Computed properties of Fr2NaTlCl6 (Fm-3m)

The starting structure is a guess, made by putting other elements into another crystal's structure, with its cell estimated from like compounds, by learned potentials and a fit to DFT's volumes.

Method
Our DFT code relaxed the cell in HSE06, with our DFT code's soft PAW datasets, plane waves to 480 eV, Gaussian smearing of 0.02 eV. A copy was also relaxed with r2SCAN (our DFT code), the machine-learned potential PET-MAD-S 1.6 and PBEsol (our DFT code).

Computing times, on virtual CPUs of a shared AMD EPYC server
Method | k-points | One run
HSE06 (our DFT code) | 4×4×4 | 66 s on 4 CPUs
HSE06 (VASP) | 2×2×2 | not given
PBEsol (our DFT code) | 4×4×4 | 23 s on 1 CPU
r2SCAN (our DFT code) | 4×4×4 | 33 s on 1 CPU
r2SCAN+rVV10 (VASP) | 4×4×4 | not given
mTASK (VASP) | 4×4×4 | not given
HSEsol (VASP) | 3×3×3 | not given
PET-MAD-S 1.6 | n/a | under 1 s on 1 CPU
One run is the wall time to compute the 10-atom cell from scratch, at fixed geometry with those k-points, plus any analysis of its bands, orbitals and charges, which differs between methods. Semilocal runs correct the energies, forces and stresses of HSE06 (VASP) for a coarse k-mesh, and a single run's time leaves them out.

Structure
data_Fr2NaTlCl6
_symmetry_space_group_name_H-M 'Fm-3m'
_symmetry_Int_Tables_number 225
_cell_length_a 10.835
_cell_length_b 10.835
_cell_length_c 10.835
_cell_angle_alpha 90
_cell_angle_beta 90
_cell_angle_gamma 90
loop_
_atom_site_label
_atom_site_fract_x
_atom_site_fract_y
_atom_site_fract_z
Na1 0 0 0
Cl1 0 0 0.2603
Tl1 0 0 0.5
Fr1 0.25 0.25 0.25

Na has 6 Cl at 2.82 Å; Tl has 6 Cl at 2.60 Å.

Properties
Formation energy (eV/atom): HSE06 gives −1.572, r2SCAN gives −1.741, PET-MAD-S 1.6 gives −1.811, PBEsol gives −1.521
Mean static permittivity: PBEsol gives 9.4
Bulk modulus (GPa): PET-MAD-S 1.6 gives 27, PBEsol gives 20
Mean electronic permittivity: PBEsol gives 3.28
Shear modulus (GPa): PET-MAD-S 1.6 gives 15, PBEsol gives 11

Stability
At 0 K, PBEsol finds no imaginary vibration at the zone centre.